Relaxed structures: amorphous SiO2/HfO2 with an oxide layer of 75% Ge and 25% Tc

Each slab has the added oxide between SiO2 below and HfO2 above. Learned potentials melted, quenched and relaxed it. DFT then relaxed only its middle, for up to 12 steps.

A slab (Ge6Hf24O115Si24Tc2), relaxed in r2SCAN:
171
Lattice="10.5 0 0 0 10.5 0 0 0 30" pbc="T T F"
O 7.79 6.24 5.314
O 10.41 6.859 5.304
O 4.939 6.402 5.366
O 6.233 4.165 5.539
O 9.533 4.225 5.644
O 2.525 7.428 5.689
O 0.733 9.463 5.676
O 2.498 0.951 5.854
O 7.831 2.153 5.936
Si 6.339 5.727 5.869
Si 9.263 5.832 5.897
O 10.414 1.648 5.961
Si 0.988 7.881 6.025
O 5.089 1.95 6.098
Si 1.001 0.464 6.302
Si 6.422 2.822 6.407
Si 9.294 2.764 6.37
Si 3.802 6.824 6.481
Si 3.625 1.691 6.766
O 2.949 3.075 7.253
O 4.55 7.909 7.446
O 3.467 5.588 7.514
O 6.349 5.993 7.476
O 9.305 6.053 7.521
O 0.857 7.606 7.627
O 0.977 0.293 7.908
O 1.061 4.887 7.864
O 3.947 0.714 7.999
O 9.174 3.035 7.994
O 6.599 3.22 7.994
O 7.126 8.416 7.951
Si 2.572 4.368 8.127
Si 5.906 7.375 8.181
Si 0.24 6.236 8.257
O 9.079 9.995 8.639
O 6.504 0.295 8.744
Si 7.905 3.385 8.971
Si 7.565 9.588 8.97
Si 4.935 0.45 9.25
Si 0.042 10.396 9.203
O 2.959 4.347 9.695
O 8.343 4.686 9.785
O 10.393 6.588 9.754
O 5.617 7.291 9.781
O 4.384 9.573 9.958
O 0.891 9.298 10.08
O 4.911 1.813 10.197
O 7.474 2.346 10.185
O 9.954 0.897 10.396
O 3.101 6.976 10.438
Si 4.391 8.038 10.578
O 7.827 9.631 10.657
Si 2.721 5.416 10.913
Si 6.054 2.67 10.98
O 6.302 4.322 11.22
Si 10.432 6.187 11.305
Si 7.937 4.679 11.373
O 1.162 5.122 11.358
Si 8.983 0.045 11.456
Si 0.858 8.932 11.683
O 8.906 5.92 11.828
O 0.52 7.421 12.108
O 3.648 5.065 12.175
O 4.655 8.224 12.17
O 10.077 9.688 12.286
O 2.288 9.198 12.369
O 6.035 2.109 12.508
O 8.475 3.607 12.48
O 8.388 0.825 12.739
Ge 7.618 2.27 13.199
Si 3.444 8.458 13.259
Si 3.387 5.376 13.763
O 3.13 6.982 13.878
O 2.136 4.466 14.337
O 3.738 9.44 14.487
O 3.977 1.887 14.579
O 4.512 4.618 14.684
O 8.175 5.544 14.719
O 0.807 8.746 14.712
O 7.759 2.669 14.927
O 6.084 0.157 14.987
O 8.533 9.12 15.041
Ge 4.332 0.357 15.307
Ge 3.244 3.36 15.25
Tc 8.288 4.233 15.745
Ge 6.936 9.408 15.829
O 1.66 2.379 15.892
O 6.036 7.889 15.938
Tc 10.123 8.782 15.879
O 9.869 4.118 16.278
O 10.058 7.269 16.584
O 3.857 0.245 16.982
O 3.657 3.372 17.114
O 7.31 4.537 17.125
O 0.113 9.945 17.062
O 4.191 6.11 17.381
O 7.4 9.888 17.375
Ge 2.217 2.354 17.49
Ge 5.398 7.316 17.459
O 5.04 8.629 18.64
O 2.009 1.063 18.674
O 6.486 6.691 18.682
O 1.827 3.552 18.837
Hf 3.706 4.89 18.899
O 9.183 0.965 18.992
O 1.963 6.08 19.008
O 9.156 6.176 19.039
Hf 3.841 10.273 18.995
O 5.669 0.8 19.09
O 9.13 3.707 19.095
O 2.094 9.023 19.066
O 5.602 3.924 19.165
O 9.181 8.945 19.165
Hf 0.314 10.149 19.331
Hf 7.527 10.344 19.283
Hf 7.453 4.956 19.372
Hf 0.272 5.058 19.462
O 4.047 6.38 20.323
Hf 5.591 2.336 20.49
Hf 9.135 2.319 20.544
Hf 2.194 7.573 20.479
Hf 5.647 7.595 20.519
O 3.751 1.171 20.567
Hf 2.098 2.325 20.607
Hf 9.091 7.537 20.567
O 0.43 1.146 20.762
O 7.392 1.269 20.789
O 3.687 3.712 20.871
O 7.343 6.376 20.909
O 0.365 6.46 20.892
O 3.928 8.917 20.949
O 7.239 8.988 20.861
O 0.397 3.725 21.014
O 7.381 3.705 21.005
O 0.408 8.949 21
O 2.107 2.567 22.642
O 5.605 2.566 22.642
O 9.106 2.566 22.643
O 2.104 7.816 22.644
O 5.606 7.816 22.646
O 9.106 7.816 22.646
O 2.109 5.092 22.835
O 5.605 5.091 22.839
O 9.107 5.09 22.842
O 2.107 10.342 22.838
O 5.609 10.341 22.838
O 9.106 10.34 22.843
Hf 0.358 3.978 23.127
Hf 3.857 3.977 23.127
Hf 7.355 3.978 23.127
Hf 0.357 9.227 23.13
Hf 3.856 9.228 23.127
Hf 7.356 9.227 23.132
Hf 2.108 1.314 24.225
Hf 5.607 1.312 24.226
Hf 9.106 1.313 24.227
Hf 2.108 6.562 24.226
Hf 5.606 6.562 24.228
Hf 9.107 6.562 24.228
O 0.357 2.604 24.596
O 3.856 2.605 24.599
O 7.353 2.604 24.598
O 0.357 7.852 24.6
O 3.853 7.855 24.597
O 7.356 7.855 24.603
O 0.357 0.165 24.653
O 3.858 0.165 24.652
O 7.356 0.165 24.657
O 0.36 5.412 24.651
O 3.857 5.415 24.654
O 7.355 5.415 24.652

A slab (Ge6Hf24O115Si24Tc2), relaxed in r2SCAN:
171
Lattice="10.5 0 0 0 10.5 0 0 0 30" pbc="T T F"
O 7.074 5.351 5.311
O 8.519 3.264 5.381
O 4.987 6.878 5.47
O 9.658 9.838 5.502
O 0.181 1.954 5.65
O 5.812 2.971 5.749
O 0.359 4.674 5.662
O 2.232 6.563 5.74
O 10.15 7.222 5.673
O 3.707 4.437 5.785
O 7.643 7.976 5.751
Si 7.146 3.866 5.979
Si 6.57 6.749 5.961
Si 9.993 3.36 6.073
Si 3.713 6.039 6.133
Si 0.732 6.16 6.242
Si 9.18 8.419 6.178
Si 0.029 0.477 6.301
O 3.584 1.677 6.393
Si 4.358 3.107 6.482
O 1.559 10.446 6.51
Si 2.772 0.63 7.352
O 6.54 6.491 7.549
O 7.267 3.893 7.604
O 9.779 0.637 7.746
O 9.819 3.483 7.684
O 3.912 6.239 7.737
O 9.44 8.628 7.797
O 0.684 6.24 7.872
O 3.672 9.899 7.954
O 4.418 3.445 8.053
O 2.139 1.494 8.58
Si 8.556 4.02 8.558
Si 5.299 6.483 8.561
Si 9.726 9.904 8.822
O 8.817 5.601 8.882
O 5.274 7.98 9.149
Si 10.322 6.058 9.259
Si 4.172 9.13 9.286
Si 4.713 4.04 9.524
O 5.691 5.325 9.582
O 0.595 9.577 9.555
O 8.509 10.128 9.825
O 8.331 3.149 9.899
O 2.888 8.383 9.928
O 0.547 4.875 10.097
Si 2.045 1.51 10.214
O 5.513 2.878 10.319
O 4.792 10.238 10.282
O 3.462 4.734 10.391
O 10.066 7.235 10.361
O 0.687 2.296 10.538
Si 1.714 9.185 10.661
O 3.247 2.27 10.937
O 2.162 0.155 11.085
Si 0.495 3.741 11.238
Si 8.308 10.221 11.43
Si 8.319 2.863 11.51
Si 4.698 2.407 11.627
O 8.492 1.275 11.821
O 6.851 9.696 11.822
Si 5.307 10.114 11.818
Si 10.211 7.825 11.88
O 1.241 8.341 11.936
Si 3.141 4.67 11.987
O 9.623 3.677 12.063
O 9.302 9.138 12.111
O 7.066 3.462 12.305
O 1.692 4.043 12.281
O 5.188 1.126 12.415
O 4.402 3.737 12.599
O 4.47 9.019 12.634
O 3.2 5.996 12.903
O 10.009 6.704 13.02
O 5.994 6.756 13.348
Hf 6.333 4.833 13.57
Ge 5.167 8.145 14.005
O 8.195 5.223 14.259
Tc 9.823 5.771 14.649
Ge 2.823 6.277 14.615
O 2.508 10.118 14.667
O 0.02 0.672 14.79
O 0.158 4.338 14.768
O 6.174 9.275 14.847
O 5.492 4.18 15.095
O 3.909 7.553 15.065
O 1.231 6.707 15.183
O 4.872 1.354 15.381
Tc 1.444 0.46 15.657
O 2.966 4.944 15.78
Ge 5.867 0.084 16.003
O 2.18 2.049 15.981
Hf 4.075 3.058 15.965
O 7.514 0.735 16.132
O 9.548 6.425 16.163
O 1.161 9.996 17.074
O 7.835 3.549 17.252
Hf 1.606 5.776 17.334
Ge 8.05 1.848 17.387
O 5.088 9.825 17.358
O 0.433 4.278 17.532
O 9.797 1.583 17.693
O 4.613 3.18 17.745
O 1.378 7.351 18.448
Ge 0.09 2.928 18.606
O 7.1 1.026 18.696
O 3.032 5.375 18.71
O 9.277 6.32 18.749
O 3.051 0.252 18.794
O 6.256 5.86 18.831
Hf 8.118 4.745 18.929
Ge 4.566 9.698 19.065
O 9.877 9.16 19.153
Hf 1.408 9.389 19.23
O 1.634 2.624 19.281
Hf 4.809 4.423 19.293
O 6.143 8.818 19.469
Hf 8.046 9.732 19.527
O 3.482 8.401 19.581
O 9.366 3.401 19.709
O 6.647 3.564 19.843
Hf 2.795 1.531 20.373
Hf 2.571 6.692 20.367
Hf 9.904 7.132 20.435
Hf 6.283 1.791 20.514
O 4.374 2.876 20.541
Hf 6.446 7.002 20.497
O 4.756 0.316 20.609
O 1.313 0.237 20.798
O 1.159 8.149 20.811
O 8.121 8.19 20.793
O 0.946 5.633 20.863
O 7.987 5.683 20.892
O 4.552 5.877 20.864
O 7.877 0.485 20.974
O 2.789 1.562 22.556
O 6.295 1.559 22.556
O 9.792 1.562 22.559
O 2.789 6.813 22.558
O 6.294 6.809 22.553
O 9.795 6.81 22.553
O 6.293 4.282 22.746
O 6.293 9.531 22.749
O 2.793 4.283 22.753
O 9.793 4.282 22.755
O 2.792 9.535 22.755
O 9.792 9.533 22.75
Hf 1.041 0.149 23.042
Hf 4.543 0.147 23.038
Hf 8.043 0.149 23.04
Hf 1.043 5.398 23.042
Hf 4.543 5.397 23.037
Hf 8.043 5.396 23.036
Hf 2.792 2.811 24.142
Hf 6.292 2.811 24.139
Hf 9.792 2.811 24.146
Hf 2.791 8.061 24.143
Hf 6.293 8.059 24.139
Hf 9.792 8.06 24.139
O 1.042 1.516 24.517
O 4.542 1.514 24.511
O 8.043 1.516 24.515
O 1.04 6.766 24.516
O 4.544 6.764 24.512
O 8.044 6.765 24.509
O 1.043 3.959 24.569
O 4.543 3.956 24.564
O 8.039 3.959 24.566
O 1.04 9.209 24.567
O 4.543 9.206 24.566
O 8.041 9.207 24.567

A slab (Ge6Hf24O115Si24Tc2), relaxed in r2SCAN:
171
Lattice="10.5 0 0 0 10.5 0 0 0 30" pbc="T T F"
O 1.726 0.815 5.298
O 8.563 4.352 5.352
O 8.873 7.211 5.431
O 9.904 9.843 5.419
O 4.494 1.259 5.497
O 7.326 1.817 5.622
O 9.898 2.016 5.656
O 2.766 3.223 5.679
O 5.592 3.574 5.903
Si 0.227 0.651 5.96
Si 2.967 1.622 5.99
Si 8.563 2.838 6.037
Si 8.208 5.837 6.008
O 6.58 5.995 5.96
Si 5.797 2.002 6.165
O 1.761 5.754 6.184
Si 9.53 8.482 6.247
Si 2.728 4.519 6.633
Si 5.654 4.928 6.769
O 0.451 7.987 6.801
O 4.114 5.325 6.894
Si 1.43 6.865 7.335
O 8.553 8.902 7.46
O 0.432 0.506 7.576
O 2.876 1.287 7.585
O 8.64 5.703 7.579
O 5.712 1.647 7.736
O 8.455 3.114 7.651
O 2.188 3.916 8.048
O 2.737 7.598 7.965
O 6.353 4.644 8.215
Si 7.969 4.474 8.425
Si 1.719 0.686 8.56
O 0.811 6.047 8.587
O 6.681 10.021 8.878
Si 8.082 9.222 8.958
Si 6.15 1.004 9.115
Si 1.605 4.801 9.249
O 2.192 9.794 9.175
Si 2.798 8.342 9.43
O 1.343 1.598 9.83
O 7.856 7.833 9.758
O 9.111 10.149 9.793
O 8.284 4.389 9.979
O 2.893 5.267 10.124
O 4.297 8.471 10.065
O 0.54 4.125 10.22
O 6.059 1.745 10.437
O 1.931 7.604 10.614
Si 1.369 1.33 11.444
Si 2.564 6.279 11.361
Si 7.757 7.684 11.387
Si 9.179 10.276 11.44
Si 8.156 4.573 11.597
Si 4.684 8.176 11.647
O 0.174 0.282 11.818
O 2.848 0.804 11.762
Si 0.588 4.157 11.843
O 7.939 6.159 11.849
O 6.268 8.1 11.809
O 8.054 0.82 11.886
O 3.939 6.775 12.042
O 8.825 8.769 11.994
O 7.02 3.589 12.182
O 1.186 2.72 12.27
O 9.565 4.241 12.333
O 1.503 5.452 12.284
Ge 6.842 1.876 12.596
O 4.218 9.343 12.635
Si 3.895 0.39 12.928
O 5.215 1.318 12.931
O 3.042 0.51 14.306
O 7.478 1.805 14.259
O 3.336 6.383 14.607
O 9.952 7.095 14.615
O 1.226 4.532 15.048
O 7.85 8.731 15.188
O 0.565 1.601 15.515
Ge 8.097 2.169 15.804
Tc 2.576 5.529 15.829
Tc 9.215 8.004 15.816
O 9.152 3.587 15.907
Ge 3.31 0.193 15.983
Ge 0.387 3.271 16.018
O 4.268 9.241 16.073
O 10.382 9.251 16.353
O 4.223 1.594 16.542
O 3.76 4.507 16.461
O 8.803 0.798 16.617
Ge 0.075 0.511 16.881
O 6.721 2.592 16.851
O 2.014 6.661 17.028
O 1.947 0.035 17.087
O 8.761 6.923 17.095
O 6.083 7.407 17.217
Si 5.56 1.597 17.426
O 1.225 3.422 17.504
Ge 5.11 8.795 17.576
O 6.031 0.036 17.674
O 0.172 0.889 18.652
O 3.608 8.787 18.694
Hf 7.357 6.858 18.808
O 5.443 2.201 18.933
O 8.455 5.047 18.921
O 8.55 8.843 18.916
O 3.233 5.25 19.047
O 6.005 5.261 19.116
O 0.892 8.633 19.12
O 8.118 1.692 19.208
O 2.808 1.758 19.244
O 0.689 5.339 19.228
Hf 1.957 6.901 19.331
O 6.068 8.647 19.277
Hf 2.01 10.382 19.298
Hf 2.013 3.654 19.363
Hf 7.196 3.533 19.459
Hf 7.342 10.33 19.478
Hf 9.873 8.665 20.538
Hf 9.743 1.645 20.567
Hf 9.729 5.242 20.579
Hf 4.63 5.3 20.594
O 8.653 6.974 20.564
Hf 4.36 1.775 20.667
Hf 4.631 8.669 20.681
O 3.365 7.071 20.761
O 3.434 10.373 20.782
O 0.67 3.279 20.872
O 8.664 3.462 20.883
O 3.439 3.56 20.913
O 0.75 0.039 20.985
O 5.955 0.081 20.989
O 8.725 10.394 20.96
O 5.955 3.471 21.066
O 0.679 6.999 21.07
O 5.887 6.959 21.115
O 4.797 1.721 22.713
O 10.047 1.721 22.707
O 4.795 5.223 22.713
O 10.045 5.222 22.708
O 4.794 8.722 22.714
O 10.045 8.721 22.708
O 2.076 1.722 22.907
O 7.324 1.723 22.91
O 2.074 5.221 22.907
O 7.322 5.225 22.911
O 2.073 8.722 22.907
O 7.322 8.723 22.911
Hf 0.963 3.47 23.192
Hf 6.213 3.473 23.197
Hf 0.961 6.971 23.192
Hf 6.209 6.973 23.2
Hf 0.962 10.472 23.191
Hf 6.211 10.473 23.199
Hf 3.548 1.721 24.297
Hf 8.8 1.722 24.295
Hf 3.546 5.22 24.297
Hf 8.798 5.222 24.294
Hf 3.545 8.721 24.298
Hf 8.798 8.722 24.295
O 2.402 3.472 24.721
O 4.843 3.471 24.667
O 7.654 3.474 24.722
O 10.094 3.47 24.662
O 2.4 6.972 24.719
O 4.841 6.972 24.672
O 7.653 6.974 24.724
O 10.093 6.972 24.665
O 2.401 10.473 24.72
O 4.842 10.471 24.67
O 7.653 10.473 24.723
O 10.093 10.473 24.663

A slab (Ge6Hf24O115Si24Tc2), relaxed in r2SCAN:
171
Lattice="10.5 0 0 0 10.5 0 0 0 30" pbc="T T F"
O 9.453 1.031 5.36
O 2.692 1.472 5.373
O 0.976 9.902 5.352
O 3.424 9.337 5.545
O 3.265 4.152 5.595
O 4.354 6.725 5.619
O 9.105 8.671 5.559
O 8.498 3.562 5.742
Si 9.963 10.041 5.872
O 0.69 3.065 5.991
O 5.934 4.643 6.03
Si 2.359 10.477 5.967
Si 2.338 2.895 6.123
O 8.193 6.123 6.086
Si 9.647 2.476 6.155
Si 4.397 5.188 6.233
Si 4.208 8.184 6.365
Si 7.524 4.675 6.47
O 5.645 8.907 6.644
Si 8.807 7.499 6.692
O 9.979 10.101 7.494
O 2.252 0.192 7.6
O 10.143 7.243 7.555
O 9.347 2.107 7.718
O 2.799 2.696 7.679
O 3.351 7.867 7.719
O 7.481 0.161 7.846
O 3.961 5.355 7.802
O 7.769 8.031 7.799
Si 6.704 9.219 7.829
O 7.533 4.379 8.057
Si 9.003 0.622 8.275
Si 2.952 1.328 8.544
Si 3.072 6.487 8.554
O 1.5 6.109 8.687
O 4.458 0.77 8.808
Si 0.145 6.873 9.023
O 5.957 9.127 9.245
Si 6.93 4.448 9.573
O 0.364 3.545 9.845
O 5.57 3.582 9.772
O 9.609 5.875 9.754
O 9.195 0.527 9.891
O 2.087 1.562 9.881
O 3.642 6.79 10.023
O 0.472 8.105 10.007
Si 5.071 10.26 9.951
O 6.606 5.904 10.246
O 2.977 4.029 10.28
O 8.173 3.759 10.355
Si 1.74 3.008 10.525
Si 9.637 4.427 10.451
O 3.899 9.435 10.69
Si 4.419 3.676 10.932
O 6.002 0.494 11.074
Si 3.767 7.889 11.19
Si 9.629 0.393 11.456
Si 0.858 8.515 11.534
O 4.161 2.182 11.57
O 0.573 10.122 11.586
Si 6.47 6.569 11.741
O 7.623 7.715 11.801
O 9.936 4.518 12.041
O 5.073 7.402 12.018
O 2.334 7.998 11.966
O 1.508 2.901 12.137
O 4.856 4.62 12.14
O 9.668 1.854 12.151
Si 5.396 1.413 12.254
O 8.597 10.041 12.393
O 10.36 7.801 12.602
Si 0.004 3.136 12.685
O 6.354 2.506 12.909
Ge 8.742 8.367 12.926
O 6.989 5.605 12.96
O 4.864 0.39 13.453
Ge 6.068 4.2 13.51
O 10.38 3.413 14.259
O 9.995 0.264 14.448
O 4.848 4.691 14.726
O 8.618 8.075 14.671
O 7.294 3.762 14.799
Tc 4.204 0.196 15.144
O 3.263 9.31 15.219
Hf 8.988 3.983 15.503
O 3.25 1.515 15.555
O 2.775 5.703 15.93
Tc 9.616 0.509 16.041
O 5.464 0.065 16.267
O 8.938 2.084 16.319
Ge 4.479 5.263 16.279
O 8.538 5.741 16.341
Hf 8.862 7.58 16.549
O 8.446 9.872 16.574
Ge 1.373 5.413 16.825
O 0.567 0.091 16.914
O 0.399 3.962 16.897
O 5.22 6.684 17.046
O 0.394 6.897 16.976
O 4.521 4.057 17.548
O 7.459 7.79 18.265
O 7.194 1.984 18.569
O 1.859 5.303 18.604
O 9.795 8.63 18.557
O 1.783 1.739 18.738
O 9.827 1.657 18.739
Ge 5.909 6.892 18.686
O 4.689 1.391 18.856
Hf 5.762 3.295 18.892
O 6.703 5.199 18.861
O 9.806 5.275 18.926
O 1.854 8.708 18.919
O 5.025 8.762 18.935
Hf 0.361 3.381 18.968
Hf 0.437 7.014 19.137
Hf 0.473 10.446 19.069
Ge 5.395 10.405 19.442
O 4.317 6.611 19.77
Hf 8.33 1.713 20.147
Hf 8.296 8.577 20.099
Hf 3.039 1.667 20.222
Hf 8.259 5.199 20.237
Hf 3.276 8.453 20.211
O 4.204 3.465 20.271
Hf 3.055 5.09 20.253
O 9.411 3.427 20.442
O 9.362 10.343 20.368
O 6.847 10.384 20.445
O 1.653 3.503 20.632
O 6.87 7.034 20.619
O 9.482 7.042 20.59
O 1.595 0.105 20.722
O 6.911 3.425 20.705
O 1.835 6.861 20.704
O 4.077 10.326 20.655
O 2.804 1.693 22.323
O 8.055 1.692 22.325
O 2.804 5.187 22.321
O 8.053 5.189 22.326
O 2.802 8.692 22.319
O 8.051 8.69 22.324
O 0.276 1.696 22.52
O 5.526 1.688 22.513
O 0.274 5.191 22.517
O 5.525 5.185 22.518
O 0.274 8.692 22.519
O 5.524 8.686 22.515
Hf 1.393 3.443 22.807
Hf 6.643 3.437 22.806
Hf 1.388 6.941 22.803
Hf 6.639 6.937 22.807
Hf 1.39 10.443 22.805
Hf 6.641 10.438 22.806
Hf 4.058 1.687 23.907
Hf 9.306 1.692 23.91
Hf 4.055 5.184 23.907
Hf 9.306 5.189 23.91
Hf 4.053 8.686 23.904
Hf 9.303 8.69 23.909
O 2.763 3.441 24.283
O 5.205 3.433 24.332
O 8.012 3.441 24.283
O 10.455 3.443 24.336
O 2.759 6.942 24.274
O 5.199 6.935 24.331
O 8.008 6.943 24.281
O 10.451 6.939 24.332
O 2.76 10.438 24.278
O 5.202 10.437 24.328
O 8.009 10.441 24.281
O 10.451 10.442 24.331

A slab (Ge6Hf24O115Si24Tc2), relaxed in r2SCAN:
171
Lattice="10.5 0 0 0 10.5 0 0 0 30" pbc="T T F"
O 9.097 1.572 5.21
O 8.231 4.339 5.298
O 7.171 6.848 5.3
O 8.261 9.441 5.356
O 0.413 10.182 5.599
Si 9.341 0.075 5.861
Si 8.939 3.014 6.002
O 5.529 4.785 5.97
Si 7.1 5.345 5.98
Si 7.196 8.347 5.988
O 5.653 8.899 6.006
O 3.192 10.084 5.951
O 5.599 0.946 6.184
O 2.897 3.779 6.423
O 10.487 3.394 6.513
Si 4.717 10.113 6.571
Si 1.708 10.411 6.583
O 1.726 1.472 7.021
O 7.702 2.66 7.026
Si 4.393 4.19 7.029
Si 1.526 3.075 7.087
Si 6.295 1.896 7.322
O 9.164 0.213 7.479
O 7.541 5.536 7.54
O 7.702 8.119 7.517
O 5.116 2.912 7.725
O 1.435 9.415 7.839
O 4.487 10.1 8.18
O 4.138 5.215 8.262
O 6.744 0.899 8.514
Si 7.386 6.855 8.484
O 1.603 3.578 8.62
Si 8.28 0.438 8.799
O 5.848 6.997 8.983
Si 1.435 9.747 9.441
Si 4.791 5.931 9.54
O 0.907 0.784 9.618
O 8.95 1.689 9.571
O 8.427 6.742 9.708
Si 4.354 10.096 9.771
O 8.087 9.766 9.931
O 2.903 9.447 10.031
Si 1.581 3.821 10.206
O 4.287 1.086 10.379
Si 10.281 1.639 10.446
O 0.488 8.829 10.369
O 3.757 6.725 10.465
O 5.529 9.302 10.5
O 6.298 3.814 10.571
O 0.223 3.154 10.736
O 5.333 4.908 10.715
O 1.596 5.358 10.668
O 2.846 3.121 10.918
Si 7.008 9.422 11.131
Si 8.457 6.826 11.342
Si 3.39 1.745 11.535
Si 2.667 6.208 11.545
O 7.352 7.954 11.729
O 10.043 0.969 11.888
O 8.258 5.345 11.936
Si 0.584 8.294 11.909
O 2.184 0.788 12.029
O 9.832 7.305 12.025
Ge 7.088 4.097 12.168
O 1.942 7.479 12.19
O 6.939 0.005 12.324
O 3.316 5.319 12.717
Si 0.794 0.578 12.838
O 4.314 1.975 12.831
O 7.796 2.626 12.758
O 0.585 9.475 13.04
O 6.086 4.794 13.392
Ge 7.306 1.155 13.568
Ge 4.463 4.938 13.938
O 0.847 1.561 14.118
O 8.663 0.557 14.484
Si 4.4 1.96 14.457
O 5.941 1.416 14.688
O 4.057 3.503 14.853
O 1.802 5.409 15.058
O 4.482 6.251 15.131
O 3.306 1.078 15.3
O 8.656 3.744 15.628
Ge 1.58 1.273 15.695
Ge 9.45 10.216 15.807
O 2.447 7.947 15.97
O 8.819 8.628 16.004
O 0.697 10.255 16.028
O 6.157 4.662 16.35
Tc 2.274 6.337 16.373
Si 5.177 5.877 16.593
O 1.182 2.39 16.955
Tc 7.909 4.096 17.03
O 9.011 0.694 17.244
O 3.704 5.639 17.4
O 5.908 7.021 17.442
O 8.376 5.904 17.549
O 0.929 6.244 17.482
O 6.53 9.762 17.508
Ge 7.313 0.806 17.647
O 6.709 2.461 17.579
Hf 7.904 7.83 17.581
O 9.22 3.546 18.354
Hf 0.376 2.647 18.791
O 9.514 8.268 18.898
O 5.954 4.557 19.129
O 1.656 0.845 19.285
O 7.082 0.817 19.424
O 4.534 0.984 19.388
O 1.204 4.447 19.446
O 4.352 8.094 19.446
O 6.954 8.06 19.447
Hf 0.313 6.407 19.527
O 1.491 8.104 19.52
Hf 5.758 2.681 19.68
Hf 5.574 6.399 19.717
Hf 5.498 9.735 19.755
Hf 0.288 9.842 19.809
O 9.778 1.298 19.939
O 3.971 3.031 20.633
O 9.32 6.319 20.731
Hf 2.926 1.076 20.846
O 3.882 6.036 20.765
Hf 2.925 8.002 20.941
Hf 2.558 4.444 21.012
Hf 8.191 7.859 21.039
Hf 8.194 0.876 21.099
O 9.311 9.615 21.181
O 3.995 9.8 21.185
O 6.819 2.49 21.337
O 1.457 6.289 21.347
O 1.561 2.663 21.426
O 6.594 6.528 21.415
O 1.5 9.802 21.415
O 6.743 9.793 21.418
O 2.667 0.995 23.083
O 7.919 1.002 23.09
O 2.67 4.499 23.084
O 7.92 4.493 23.09
O 2.669 7.997 23.088
O 7.919 7.997 23.089
O 0.14 0.997 23.279
O 5.391 0.998 23.279
O 0.142 4.498 23.281
O 5.392 4.496 23.283
O 0.14 7.997 23.282
O 5.393 7.996 23.284
Hf 1.256 2.748 23.565
Hf 6.509 2.747 23.575
Hf 1.257 6.248 23.571
Hf 6.506 6.246 23.573
Hf 1.257 9.747 23.569
Hf 6.506 9.748 23.57
Hf 3.92 0.995 24.669
Hf 9.172 0.997 24.673
Hf 3.92 4.495 24.671
Hf 9.172 4.496 24.674
Hf 3.921 7.995 24.672
Hf 9.171 7.997 24.673
O 2.626 2.748 25.038
O 2.626 6.247 25.046
O 7.877 6.248 25.046
O 2.626 9.751 25.043
O 7.876 9.751 25.043
O 5.067 2.744 25.097
O 7.877 2.75 25.053
O 10.32 2.746 25.094
O 5.067 6.245 25.097
O 10.318 6.247 25.097
O 5.067 9.746 25.094
O 10.318 9.747 25.097
